Relaxed surfaces of CuGePS (R3m)

Miller indices refer to the conventional cell with roughly a = 3.8 Å, c = 18.6 Å. A slab's termination, or an adsorbate's site, needn't be the most stable one. Unless it was free, the lattice is the bulk crystal's, which may come from another functional.

A (11-20) slab with H added as an adsorbate (Cu4Ge4HP4S4, net moment 0.7 μB), relaxed in RPBE with the first 8 atoms held:
17
Lattice="6.6383 0 0 2.2128 6.2662 0 0 0 19.8889" pbc="T T F"
S 4.578 0.791 5.536
P 2.15 3.879 5.685
Ge 4.139 2.818 6.278
Cu 8.677 6.051 6.325
Cu 3.454 0.145 7.515
Ge 1.165 3.091 7.663
P 5.572 4.053 7.719
S 1.217 0.806 7.817
S 4.486 0.829 9.58
P 2.223 4.053 9.613
Ge 4.468 3.152 9.734
Cu 0.071 0.094 9.763
Cu 5.235 6.2 11.078
Ge 7.672 3.145 11.488
P 5.476 4.008 11.646
S 1.065 0.885 11.692
H 1.791 3.727 12.713

A (11-20) slab with H added as an adsorbate (Cu4Ge4HP4S4, net moment 0.6 μB), relaxed in RPBE with the first 8 atoms held:
17
Lattice="6.6383 0 0 2.2128 6.2662 0 0 0 19.8889" pbc="T T F"
S 4.578 0.791 5.536
P 2.15 3.879 5.685
Ge 4.139 2.818 6.278
Cu 8.677 6.051 6.325
Cu 3.454 0.145 7.515
Ge 1.165 3.091 7.663
P 5.572 4.053 7.719
S 1.217 0.806 7.817
Cu 0.011 0.009 9.645
S 4.488 0.851 9.57
P 2.19 3.988 9.662
Ge 4.477 3.176 9.758
Cu 5.409 6.038 11.081
S 1.232 0.941 11.441
P 5.454 3.902 11.747
Ge 7.828 3.392 11.813
H 0.694 0.527 12.616
